Relaxed structures from a DFT study of Ti on Hf's site near the interface of amorphous HfO2 on amorphous SiO2

They can include metastable forms and reference structures, such as a clean host or a free molecule. Learned potentials proposed many of the starting structures, and made any amorphous part.

A periodic cell (Hf80O300Si70), relaxed in HSE06:
450
Lattice="11 11 0 -11 11 0 0 0 24.3671" pbc="T T T"
O -3.977 14.694 0.068
O 7.023 14.694 0.068
Hf -2.963 7.36 0.156
Hf -7.672 10.775 0.22
Hf 3.328 10.775 0.22
Si -3.018 13.383 0.187
Si 7.982 13.383 0.187
Hf -2.963 18.36 0.156
O 1.201 3.276 0.559
O 0.806 8.76 0.567
O 1.201 14.276 0.559
O 0.806 19.76 0.567
Hf -6.668 7.61 0.894
Hf 4.332 7.61 0.894
O -3.983 12.272 0.93
O 7.017 12.272 0.93
O -1.705 2.816 1.076
Hf -0.409 4.625 1.149
O -1.705 13.816 1.076
Hf -0.409 15.625 1.149
O -4.756 8.023 1.213
O 6.244 8.023 1.213
O -9.341 11.274 1.275
O 1.659 11.274 1.275
O -1.976 8.722 1.405
Hf -0.169 10.424 1.387
O -1.976 19.722 1.405
Hf -0.168 21.424 1.387
O -2.277 5.84 1.506
Hf -3.738 10.093 1.479
Hf 7.262 10.093 1.479
O -2.277 16.84 1.506
O -7.525 9.302 1.859
O 3.475 9.302 1.859
O -7.005 11.91 1.867
O 3.995 11.91 1.867
O -1.993 11.151 1.971
O 9.007 11.151 1.971
Hf -8.763 13.113 2.062
Hf 2.237 13.113 2.062
O 0.658 5.865 2.287
O 0.658 16.865 2.287
O 3.446 6.717 2.468
O -6.838 14.396 2.528
O 4.162 14.396 2.528
O 3.446 17.717 2.468
Hf -5.35 12.968 2.701
Hf 5.65 12.968 2.701
O 0.153 1.38 2.896
O -5.161 10.809 2.929
O 5.839 10.809 2.929
O 0.153 12.38 2.896
O 0.198 9.129 2.991
O -3.625 14.023 2.977
O 7.375 14.023 2.977
O 0.198 20.129 2.991
Hf -1.764 1.883 3.099
Hf -1.764 12.883 3.099
O -1.18 4.123 3.223
Hf -3.09 4.972 3.23
Hf 1.628 7.63 3.22
O -1.18 15.123 3.223
Hf -3.09 15.972 3.23
Hf 1.628 18.63 3.22
O -3.464 9.144 3.3
O 7.536 9.144 3.3
O 1.503 3.449 3.405
Hf -1.668 8.292 3.41
O 1.503 14.449 3.405
Hf -1.668 19.292 3.41
Hf -7.272 10.468 3.491
Hf 3.728 10.468 3.491
O -5.009 5.516 3.641
O -5.009 16.516 3.641
Hf 4.021 5.105 3.68
Hf 4.021 16.105 3.68
O -8.459 12.017 3.909
O 2.541 12.017 3.909
Hf 0.396 4.984 4.322
O -2.648 6.679 4.34
Hf 0.396 15.983 4.322
O -2.648 17.679 4.34
O -0.079 7.102 4.395
O -8.243 8.768 4.446
O 2.757 8.768 4.446
O -2.819 11.595 4.359
O 8.181 11.595 4.359
O -0.079 18.102 4.395
O 2.199 5.982 4.584
O -5.656 12.7 4.628
O 5.344 12.7 4.628
O 2.199 16.982 4.584
Hf -4.327 10.106 4.846
Hf 6.673 10.106 4.846
Hf 1.122 1.97 4.989
Hf 1.122 12.97 4.989
O -0.998 2.32 5.162
O -6.316 10.176 5.207
O 4.684 10.176 5.207
O -0.998 13.32 5.162
O 3.89 3.899 5.323
O -1.716 9.093 5.308
O 3.89 14.899 5.323
O -1.716 20.093 5.308
O -3.338 4.436 5.438
O -3.338 15.436 5.438
O -4.85 8.181 5.454
O 6.15 8.181 5.454
O 4.488 6.299 5.57
O 4.488 17.299 5.57
Hf -4.445 6.236 5.699
O -10.711 11.165 5.694
O 0.289 11.165 5.694
Hf -4.445 17.236 5.699
O 1.281 3.876 5.813
O 1.282 14.876 5.813
O -0.809 5.297 6.015
O -0.809 16.297 6.015
Hf -6.878 8.376 6.126
Hf 4.122 8.376 6.126
Hf -1.796 11.343 6.075
Hf 9.204 11.343 6.075
Hf -1.164 7.298 6.206
Hf -1.164 18.298 6.206
Hf -6.548 13.211 6.342
Hf 4.452 13.211 6.342
Hf -1.898 3.618 6.572
Hf 2.757 5.155 6.583
O -8.57 12.648 6.611
O 2.43 12.648 6.611
Hf -1.898 14.618 6.572
Hf 2.757 16.155 6.583
O -3.695 10.659 6.688
O 7.304 10.659 6.688
O -2.935 6.792 7.064
O 0.462 8.039 7.125
O -2.618 12.838 7.147
O 8.382 12.838 7.147
O -2.935 17.792 7.064
O 0.462 19.039 7.125
Hf 0.823 10.079 7.242
Hf 0.823 21.079 7.242
O -8.227 9.709 7.345
O 2.773 9.709 7.345
O 3.158 7.02 7.444
O 3.158 18.02 7.444
O -6.11 11.566 7.529
O 4.89 11.566 7.529
O -5.079 13.888 7.59
O 5.921 13.887 7.59
O -1.193 10.323 7.764
O 9.807 10.323 7.764
O 3.432 3.688 7.933
O -5.921 8.745 7.888
O 5.079 8.745 7.888
O 3.432 14.688 7.933
O 0.017 3.054 8.008
O 1.262 5.511 8.027
O 0.017 14.054 8.008
O 1.262 16.511 8.027
O -5.156 5.772 8.07
O -5.156 16.772 8.07
Hf -4.229 11.981 8.223
Hf 6.771 11.981 8.223
Hf 1.837 2.248 8.499
O -2.183 4.259 8.474
Hf 1.836 13.248 8.499
O -2.183 15.259 8.474
O -10.108 11.467 8.694
O 0.892 11.467 8.694
Hf 1.678 7.415 8.785
Hf 1.678 18.415 8.785
Hf -6.97 10.335 8.937
Hf 4.03 10.335 8.937
Hf -3.199 6.035 8.95
Hf -3.199 17.035 8.95
Hf -0.166 4.634 9.236
Hf -5.877 15.008 9.235
Hf 5.123 15.008 9.235
Hf -0.166 15.634 9.236
O -1.202 6.494 9.268
Hf -6.091 7.367 9.328
Hf 4.909 7.367 9.328
O -1.202 17.494 9.268
O -7.666 12.271 9.501
O 3.334 12.27 9.501
O 0.431 8.942 9.576
O -4.9 10.446 9.58
O 6.1 10.446 9.58
O -2.565 12.121 9.639
O 8.435 12.121 9.639
O 0.431 19.942 9.576
O -7.806 8.482 9.657
O 3.194 8.482 9.657
Hf -0.904 10.81 9.734
Hf 10.096 10.811 9.734
O -4.063 7.598 9.804
O 6.937 7.598 9.804
O 3.819 5.778 9.924
O 3.819 16.778 9.924
O -5.025 13.205 10.042
O 5.975 13.205 10.042
O -4.112 4.622 10.181
O -4.112 15.622 10.181
O 1.397 3.543 10.274
O 1.397 14.543 10.274
O 1.087 6.277 10.493
O 1.087 17.277 10.493
O -1.932 9.271 10.646
O 9.068 9.271 10.646
Hf -3.017 13.905 10.575
Hf 7.983 13.905 10.575
O -1.152 3.697 10.885
Hf -0.581 7.681 10.893
O -1.152 14.697 10.885
Hf -0.581 18.681 10.893
Hf -3.943 9.353 10.983
Hf 7.057 9.353 10.983
O -7.002 14.633 11.004
O 3.998 14.633 11.004
O -0.172 0.913 11.145
O -0.172 11.913 11.145
O -5.871 8.332 11.284
O 5.129 8.332 11.284
O -7.099 10.578 11.256
O 3.901 10.578 11.256
Hf 2.609 5.068 11.443
Hf -6.801 12.662 11.385
Hf 4.199 12.661 11.385
Hf 2.609 16.068 11.443
Hf 0.284 2.624 11.892
O -2.014 6.644 11.901
Hf 0.284 13.624 11.892
O -2.014 17.644 11.901
Si -6.814 9.302 12.199
Si 4.186 9.302 12.199
O -3.655 10.88 12.16
O 7.345 10.88 12.16
O -8.623 12.884 12.342
O 2.377 12.884 12.342
O -3.143 13.424 12.434
O 7.857 13.424 12.434
O 0.361 7.91 12.578
O 0.361 18.91 12.578
O -5.561 12.554 12.896
O 5.439 12.554 12.896
O 1.036 4.358 12.97
O 3.5 5.904 13
O -3.73 8.206 12.975
O 7.271 8.206 12.975
O -8.068 8.704 13.018
O 2.932 8.704 13.018
Si -3.998 12.179 13.041
Si 7.002 12.179 13.041
O 1.036 15.358 12.97
O 3.5 16.904 13
Si -2.594 7.057 13.323
Si -2.594 18.057 13.323
O -5.78 9.734 13.406
O 5.22 9.734 13.406
O 0.33 1.938 13.778
Si -9.153 12.431 13.841
Si 1.847 12.431 13.841
O 0.33 12.938 13.778
O -9.059 10.858 13.989
O 1.941 10.858 13.989
Si 0.064 7.619 14.125
Si -4.824 8.669 14.142
Si 6.176 8.669 14.142
Si 0.064 18.619 14.125
O -3.279 5.862 14.157
O -3.279 16.861 14.157
O -1.344 4.17 14.279
O -1.539 7.802 14.306
O -1.344 15.17 14.279
O -1.539 18.802 14.306
Si 0.252 4.574 14.423
Si 4.335 6.045 14.367
O -5.627 7.31 14.408
O 5.373 7.31 14.408
Si -8.7 9.361 14.373
Si 2.3 9.361 14.373
Si 0.252 15.574 14.423
Si 4.335 17.045 14.367
O 0.435 6.154 14.649
O -3.554 11.91 14.571
O 7.446 11.909 14.571
O -5.924 15.617 14.601
O 5.076 15.617 14.601
O 0.435 17.154 14.649
O 0.976 8.653 14.947
O -8.196 13.146 14.903
O 2.804 13.146 14.903
O 0.976 19.653 14.947
Si -2.59 4.773 15.146
Si -2.59 15.773 15.146
O -3.94 9.381 15.292
O 7.06 9.381 15.292
O -7.616 9.342 15.565
O 3.384 9.342 15.565
O -3.771 3.82 15.746
O 3.491 6.302 15.744
Si -3.331 10.85 15.744
Si 7.669 10.85 15.744
O -3.771 14.82 15.746
O 3.491 17.302 15.744
O 0.717 3.902 15.815
O 0.717 14.902 15.815
Si -5.388 14.917 15.965
Si 5.612 14.916 15.965
O -1.789 10.913 16.263
O 9.211 10.913 16.263
O -6.05 13.466 16.273
O 4.95 13.466 16.273
O -1.879 5.482 16.408
Si -7.597 13.012 16.393
Si 3.403 13.012 16.393
O -1.879 16.482 16.408
O 0.307 1.457 16.845
O 0.308 12.457 16.845
O -7.887 11.536 16.948
O 3.113 11.536 16.948
O -4.174 11.275 17.045
O 6.826 11.275 17.045
Si 0.901 2.966 17.113
Si -7.641 9.961 17.053
Si 3.359 9.961 17.053
Si 0.901 13.966 17.113
Si 4.224 6.216 17.193
O -5.923 15.827 17.213
O 5.078 15.827 17.213
Si 4.224 17.216 17.193
O 2.502 2.943 17.367
O -5.645 7.345 17.439
O 5.355 7.345 17.439
O 2.502 13.943 17.367
Si -0.983 11.674 17.454
Si 10.017 11.674 17.454
O -6.228 9.822 17.737
O 4.772 9.822 17.737
Si -2.046 5.737 17.983
O -8.64 9.104 17.985
O 2.36 9.104 17.985
Si -2.046 16.736 17.983
Si -4.829 10.381 18.195
Si 6.171 10.381 18.195
O -1.843 12.823 18.238
O 9.157 12.823 18.238
O 3.119 6.514 18.336
O -3.345 6.582 18.261
O 3.12 17.514 18.336
O -3.345 17.582 18.261
O 0.169 3.479 18.471
O -0.772 6.552 18.52
O 0.169 14.479 18.471
O -0.772 17.552 18.52
Si -4.542 7.539 18.603
Si 6.458 7.539 18.603
O -3.977 9.055 18.562
O 7.023 9.055 18.562
O -0.598 10.607 18.612
O 10.402 10.607 18.612
O -2.272 4.349 18.764
O -2.272 15.349 18.764
Si 2.609 7.897 19.046
Si 2.609 18.897 19.046
Si -1.302 3.113 19.066
Si -1.302 14.114 19.066
O -5.019 11.29 19.492
O 5.981 11.29 19.492
O 1.236 7.595 19.769
O 1.236 18.595 19.769
Si -0.308 7.238 19.897
Si -0.308 18.238 19.897
O -5.097 7.136 20.07
O 5.903 7.136 20.07
Si -1.092 10.218 20.108
Si 9.908 10.218 20.108
O -7.349 8.394 20.196
O 3.651 8.394 20.196
O -1.104 8.611 20.224
O -1.104 19.611 20.224
O -2.572 10.777 20.415
O 8.428 10.777 20.415
O -1.329 2.879 20.68
Si -3.974 11.519 20.679
Si 7.026 11.519 20.679
O -1.329 13.879 20.68
O -3.793 13.103 20.811
O 7.207 13.103 20.811
O -0.518 6.183 21.113
Si -6.279 7.564 21.088
Si 4.721 7.564 21.088
O -0.518 17.183 21.113
O -0.096 10.903 21.189
O 10.904 10.903 21.189
Si -2.642 2.866 21.637
Si -2.642 13.866 21.637
O 3.935 6.286 21.686
O 3.935 17.286 21.686
O -3.192 4.334 22.007
O -4.656 10.955 22.016
O 6.344 10.955 22.016
O -3.192 15.334 22.007
O -5.597 8.493 22.249
O 5.403 8.493 22.249
O 1.005 1.883 22.587
O 1.019 7.534 22.638
Si -10.564 11.349 22.639
Si 0.436 11.349 22.639
O 1.005 12.883 22.587
O 1.019 18.534 22.638
Si -0.342 6.598 22.671
O -5.8 15.238 22.655
O 5.2 15.238 22.655
Si -0.342 17.598 22.671
O 2.596 4.124 22.773
O 2.596 15.124 22.773
Si 3.877 5.155 22.86
Si 3.877 16.155 22.86
Si -4.859 9.725 23.003
Si 6.141 9.725 23.003
O -9.263 10.302 22.953
O 1.737 10.302 22.953
O -2.459 13.063 23.05
O 8.541 13.063 23.05
Si -4.316 4.637 23.144
Si -4.316 15.637 23.144
O -1.59 7.457 23.151
O -1.59 18.457 23.151
Si 1.974 2.817 23.508
Si 1.974 13.817 23.508
O -4.226 6.162 23.57
Si 1.589 8.705 23.553
O -4.226 17.162 23.57
Si 1.589 19.705 23.553
O -0.227 5.355 23.709
O -0.227 16.355 23.709
O -3.495 9.338 23.785
O 7.505 9.338 23.785
O -7.817 8.633 23.851
O 3.183 8.633 23.851
O -0.534 11.062 23.864
O 10.465 11.062 23.864
O -7.901 12.816 24.109
O 3.099 12.816 24.109
O 3.928 5.936 24.263
O -5.725 10.276 24.273
O 5.275 10.276 24.273
O 3.928 16.936 24.263

A periodic cell (Hf79O300Si70Ti), relaxed in HSE06:
450
Lattice="11 11 0 -11 11 0 0 0 24.3671" pbc="T T T"
O 4.134 5.66 0.02
O 6.973 14.599 0.076
O -3.939 14.661 0.06
Hf -3.05 18.372 0.149
Hf -3.111 7.319 0.196
Si -2.997 13.34 0.185
Si 8.017 13.358 0.174
Hf -7.784 10.76 0.281
Ti 3.456 10.988 0.375
O 0.801 19.627 0.441
O 1.133 3.315 0.545
O 1.154 14.316 0.557
Hf 4.345 7.468 0.872
Hf -6.753 7.578 0.87
O -3.972 12.23 0.93
O 1.096 8.696 0.981
O 7.116 12.214 0.956
O -1.688 2.817 1.074
Hf -0.455 4.66 1.122
O -1.694 13.783 1.081
Hf -0.453 15.653 1.128
O -4.871 8.028 1.23
O 6.246 8.008 1.228
Hf -0.199 21.219 1.184
O -9.518 11.295 1.334
O -2.087 8.624 1.444
O 1.823 11.324 1.387
O -2.334 16.85 1.444
O -1.97 19.743 1.387
O -2.364 5.787 1.506
Hf -3.734 10.087 1.508
O 3.718 9.477 1.608
Hf 7.393 10.15 1.557
Hf -0.052 10.576 1.574
O 4.135 11.995 1.815
O -7.66 9.264 1.866
O -7.089 11.862 1.899
O -1.983 11.126 2.004
O 9.208 11.184 2.025
Hf 2.376 13.245 2.033
Hf -8.743 13.219 2.093
O 0.558 5.973 2.233
O 0.611 16.877 2.287
O 3.347 6.764 2.44
O -6.747 14.317 2.458
O 3.422 17.692 2.479
O 4.199 14.416 2.562
Hf -5.344 12.91 2.712
Hf 5.733 12.997 2.767
O -5.237 10.772 2.922
O 5.895 10.856 2.926
O 0.12 12.298 2.92
O -3.643 13.994 2.95
O 0.212 20.07 2.921
Hf 1.489 7.728 3.034
O 7.46 14.021 3.012
Hf -1.684 1.939 3.134
O 0.332 1.881 3.104
O 0.064 9.259 3.117
Hf -1.798 12.894 3.117
Hf -3.184 15.967 3.144
O 1.953 3.935 3.181
O -1.148 4.162 3.239
O -1.231 15.14 3.19
Hf 1.627 18.601 3.237
Hf -3.07 4.993 3.281
O 7.593 9.188 3.343
Hf -1.742 8.335 3.443
O -3.531 9.17 3.354
Hf 3.717 10.475 3.395
O 1.458 14.454 3.365
Hf -1.645 19.281 3.441
Hf -7.352 10.462 3.505
Hf 3.814 5.016 3.581
O -5.093 16.49 3.556
O -4.995 5.509 3.672
Hf 4.036 16.137 3.719
O 2.63 12.11 3.866
O -8.443 12.09 3.962
O 2.725 8.852 4.227
O -2.704 17.666 4.249
Hf 0.451 5.055 4.265
Hf 0.347 15.968 4.308
O -2.679 6.707 4.38
O -0.122 7.138 4.35
O -2.869 11.613 4.365
O 8.219 11.608 4.354
O -0.1 18.087 4.427
O -8.284 8.755 4.476
O 2.171 16.963 4.59
O 2.172 6.083 4.655
O -5.616 12.665 4.666
O 5.436 12.73 4.676
Hf 6.645 10.158 4.849
Hf -4.405 10.155 4.876
Hf 1.132 12.96 4.954
Hf 1.093 1.902 5.1
O 4.64 10.203 5.137
O -1.016 13.336 5.131
O -1.028 2.285 5.239
O -6.393 10.188 5.224
O 3.921 3.93 5.32
O 3.863 14.889 5.319
O -1.682 20.052 5.338
O 6.124 8.228 5.395
O -1.745 9.113 5.364
O -3.405 15.43 5.373
O -3.329 4.457 5.482
O -4.891 8.204 5.486
Hf -4.493 17.263 5.549
O 4.473 6.346 5.562
O 4.472 17.296 5.568
O 1.292 3.839 5.683
Hf -4.448 6.26 5.741
O 0.28 11.181 5.683
O -10.721 11.139 5.773
O 1.256 14.857 5.789
O -0.777 5.306 5.992
O -0.849 16.27 6.003
Hf -6.912 8.38 6.146
Hf 4.096 8.399 6.078
Hf -1.813 11.325 6.066
Hf 9.176 11.367 6.116
Hf -1.154 7.3 6.201
Hf -1.177 18.271 6.246
Hf 4.437 13.216 6.346
Hf -6.54 13.234 6.353
Hf -1.989 14.623 6.517
Hf -1.871 3.643 6.594
Hf 2.769 5.192 6.552
O 2.418 12.645 6.6
Hf 2.721 16.146 6.576
O -3.717 10.661 6.707
O 7.286 10.687 6.683
O -8.544 12.647 6.675
O -3.001 17.753 7.005
O -2.921 6.805 7.081
O 0.471 8.055 7.116
O -2.627 12.829 7.136
Hf 0.823 10.095 7.228
O 8.36 12.869 7.185
O 0.448 19.009 7.151
O 2.773 9.722 7.28
O 3.166 7.032 7.45
O -8.265 9.707 7.39
O 3.148 18.007 7.446
Hf 0.773 21.041 7.352
O 4.89 11.569 7.507
O -6.12 11.579 7.55
O -5.073 13.894 7.614
O 5.895 13.903 7.597
O 5.066 8.753 7.833
O 9.756 10.345 7.816
O -1.187 10.352 7.77
O 3.43 3.706 7.94
O -5.943 8.755 7.903
O 3.417 14.691 7.927
O 0.051 3.08 7.99
O 1.265 5.513 7.996
O 0.017 14.028 8.023
O 1.244 16.502 8.016
O -5.143 5.794 8.063
O -5.215 16.759 8.139
Hf -4.232 11.986 8.235
Hf 6.751 12.017 8.243
O -2.198 15.265 8.427
Hf 1.855 2.254 8.543
O -2.165 4.269 8.503
Hf 1.83 13.25 8.496
O 0.924 11.446 8.706
Hf 1.67 7.412 8.773
O -10.143 11.495 8.753
Hf 1.69 18.399 8.802
Hf 4.018 10.343 8.909
Hf -3.234 17.028 8.912
Hf -3.186 6.052 8.965
Hf -6.974 10.345 8.959
Hf -0.145 4.647 9.247
O -1.179 6.511 9.241
Hf 5.116 15.023 9.233
Hf -0.194 15.623 9.207
O -1.225 17.506 9.223
Hf -6.089 7.379 9.345
Hf 4.893 7.375 9.289
Hf -5.893 15.021 9.256
O -7.663 12.273 9.543
O 3.351 12.279 9.489
O 0.434 19.951 9.546
O 3.18 8.511 9.62
O 0.427 8.939 9.581
O -4.907 10.45 9.59
O 6.083 10.452 9.567
O -2.569 12.121 9.646
O -7.806 8.481 9.68
Hf -0.894 10.813 9.738
O 8.426 12.152 9.665
O -4.06 7.616 9.802
O 6.928 7.614 9.767
Hf 10.058 10.857 9.786
O 3.81 16.788 9.916
O 3.792 5.807 9.953
O 5.981 13.222 10.039
O -5.036 13.207 10.075
O -4.122 4.643 10.184
O -4.1 15.616 10.184
O 1.403 3.547 10.301
O 1.392 14.552 10.267
O 1.076 6.26 10.472
O 1.073 17.279 10.488
O 9.058 9.276 10.647
Hf -3.031 13.898 10.595
Hf 7.991 13.94 10.592
O -1.923 9.279 10.658
O -1.136 3.709 10.904
Hf -0.583 7.677 10.882
O -1.166 14.705 10.867
Hf -0.594 18.685 10.868
Hf 7.038 9.348 10.972
Hf -3.937 9.361 10.987
O -7.004 14.647 11.038
O 3.997 14.641 10.997
O -0.162 11.927 11.14
O -0.205 0.924 11.22
O -5.867 8.341 11.298
O 5.114 8.334 11.263
O -7.088 10.587 11.295
O 3.902 10.587 11.251
Hf -6.782 12.671 11.423
Hf 4.197 12.664 11.381
Hf 2.605 16.067 11.448
Hf 2.614 5.091 11.464
O -2.044 6.616 11.831
Hf 0.298 2.639 11.934
Hf 0.278 13.645 11.876
O -2.003 17.641 11.887
Si -6.8 9.306 12.231
Si 4.18 9.304 12.188
O -3.652 10.882 12.168
O 7.343 10.877 12.154
O 2.382 12.906 12.339
O -8.614 12.892 12.379
O 7.857 13.431 12.441
O -3.13 13.422 12.457
O 0.357 18.946 12.549
O 0.372 7.806 12.57
O -3.727 8.184 12.943
O -5.54 12.553 12.937
O 5.442 12.553 12.888
O 1.057 15.375 12.941
O 1.018 4.376 13.02
O 3.508 5.936 13.014
O 7.259 8.186 12.95
O 2.906 8.714 12.98
Si 7.004 12.178 13.039
O 3.51 16.884 13.016
O -8.045 8.702 13.062
Si -3.976 12.172 13.068
Si -2.614 7.006 13.265
Si -2.586 18.058 13.307
O -5.758 9.724 13.436
O 5.219 9.72 13.397
O 0.353 1.957 13.826
Si 1.836 12.437 13.825
O 0.333 12.984 13.771
O 1.858 10.857 13.91
Si -9.137 12.431 13.88
O -9.044 10.856 14.022
O -3.295 5.797 14.079
Si 0.047 7.58 14.122
Si -4.794 8.642 14.136
Si 6.195 8.675 14.136
Si 0.071 18.635 14.096
O -1.323 15.174 14.23
O -3.259 16.867 14.153
O -1.56 7.741 14.253
Si 2.24 9.374 14.319
O -1.533 18.816 14.282
O -1.331 4.175 14.421
Si 4.344 6.066 14.381
O -5.595 7.28 14.389
Si -8.683 9.361 14.414
Si 0.268 15.582 14.395
Si 4.354 17.024 14.379
Si 0.269 4.576 14.495
O 5.386 7.328 14.46
O -3.489 11.878 14.582
O 7.445 11.914 14.573
O -5.905 15.639 14.589
O 5.065 15.583 14.631
O 0.441 17.165 14.608
O 0.44 6.157 14.731
O 0.918 8.674 14.907
O -8.161 13.115 14.945
O 2.811 13.077 14.915
O 0.982 19.647 14.948
Si -2.561 15.762 15.117
Si -2.623 4.811 15.187
O 7.131 9.388 15.247
O -3.887 9.336 15.276
O 3.321 9.367 15.502
O -7.618 9.34 15.628
O 3.474 6.289 15.747
Si 7.795 10.836 15.7
O -3.747 14.818 15.715
O -3.777 3.825 15.785
Si -3.327 10.812 15.761
O 0.741 14.914 15.785
O 3.553 17.323 15.773
O 0.782 3.922 15.879
Si -5.358 14.931 15.943
Si 5.602 14.877 15.995
O 9.375 10.948 16.103
O -5.982 13.469 16.247
O 4.947 13.417 16.295
O -2.044 5.683 16.42
O -1.817 10.867 16.374
Si -7.515 13 16.416
Si 3.391 12.972 16.417
O -1.828 16.413 16.396
O 0.446 1.45 16.827
O 0.271 12.477 16.827
Si 3.419 9.946 16.997
O -4.281 11.221 16.988
O -7.733 11.533 17.02
O 3.074 11.511 17.006
Si -7.613 9.944 17.124
O 7.119 11.191 17.11
Si 0.888 13.977 17.089
Si 1.003 2.96 17.151
Si 4.159 6.165 17.215
O -5.907 15.83 17.194
O 5.056 15.769 17.25
Si 4.327 17.224 17.203
O 2.605 2.946 17.394
O -5.417 7.234 17.375
O 4.94 9.892 17.402
Si 10.129 11.659 17.364
O 2.486 13.932 17.358
Si -0.978 11.683 17.507
O 5.191 7.356 17.571
O -6.228 9.68 17.858
Si -2.111 16.715 17.948
Si -2.002 5.764 18.024
O 2.538 9.045 17.994
O -8.671 9.146 18.048
Si 6.256 10.33 18.139
O -3.478 17.498 18.062
O -1.719 1.787 18.192
Si -4.816 10.326 18.198
O 3.016 6.386 18.343
O -1.864 12.836 18.251
O 0.147 14.511 18.435
O 3.27 17.616 18.356
O 0.279 3.425 18.529
O -0.658 6.502 18.523
O -3.89 9.043 18.527
O 10.488 10.544 18.485
O -0.913 17.618 18.499
O -2.181 4.292 18.633
O -3.218 6.57 18.629
Si 6.399 7.447 18.638
Si -4.464 7.532 18.648
O 6.958 8.964 18.651
O -0.503 10.698 18.707
O -2.294 15.36 18.796
Si -1.227 3.081 19.041
Si 2.671 7.824 19.054
Si -1.306 14.128 19.066
Si 2.593 18.912 19.077
O 5.982 11.281 19.398
O -4.923 11.255 19.486
O 1.206 18.439 19.669
O 1.288 7.666 19.809
Si -0.247 7.249 19.895
Si -0.357 18.235 19.868
Si 9.969 10.249 19.992
O 5.971 6.955 20.123
O -5.2 7.237 20.052
O 3.762 8.259 20.176
O -1.088 8.605 20.164
Si -0.995 10.212 20.182
O 8.494 10.848 20.21
O -1.048 19.658 20.212
O -7.486 8.422 20.323
O -2.465 10.795 20.506
Si 7.075 11.526 20.546
O -1.346 2.918 20.664
Si -3.904 11.492 20.696
O -1.275 13.861 20.677
O -3.743 13.08 20.821
O 7.212 13.108 20.752
O -0.453 6.241 21.146
Si 4.789 7.445 21.128
Si -6.345 7.591 21.123
O 10.957 10.97 21.063
O -0.649 17.21 21.091
O 0.039 10.736 21.325
Si -2.668 2.882 21.612
Si -2.58 13.825 21.646
O 3.93 17.263 21.696
O 3.988 6.21 21.788
O 6.502 10.886 21.879
O -3.275 4.32 22.028
O -4.633 10.93 22.005
O -3.106 15.297 22.022
O 5.481 8.431 22.226
O -5.624 8.481 22.287
O 0.961 18.547 22.491
O 0.982 1.872 22.594
Si -10.58 11.34 22.555
O -5.724 15.129 22.588
Si -0.436 17.656 22.639
Si -0.495 6.696 22.701
O 1.066 12.762 22.667
O 2.521 15.105 22.726
O 5.115 15.169 22.688
O 2.634 4.069 22.795
Si 0.568 11.203 22.777
Si 3.963 5.032 22.916
O 0.682 7.812 22.867
Si 6.051 9.78 22.908
O -9.286 10.293 22.915
Si 3.811 16.124 22.855
Si -4.929 9.75 23.026
O 8.555 13.074 23.023
O -1.893 7.359 23.056
O -2.413 13.009 23.058
Si -4.269 15.582 23.12
O -1.648 18.562 23.146
Si -4.403 4.57 23.182
O 1.888 10.232 23.246
Si 1.593 19.665 23.427
Si 1.928 2.812 23.535
Si 1.945 13.821 23.532
O -4.202 17.121 23.518
O -0.303 5.446 23.723
O -4.392 6.074 23.684
O 10.395 10.962 23.714
O -0.294 16.43 23.697
O 3.151 8.094 23.794
O -7.839 8.603 23.797
Si 1.664 8.639 23.816
O 4.877 10.486 23.782
O -3.593 9.353 23.857
O 7.299 9.472 23.907
O -0.432 10.933 23.988
O -5.862 10.343 24.216
O -7.987 12.814 24.209
O 3.111 12.946 24.251
O 3.799 16.895 24.266
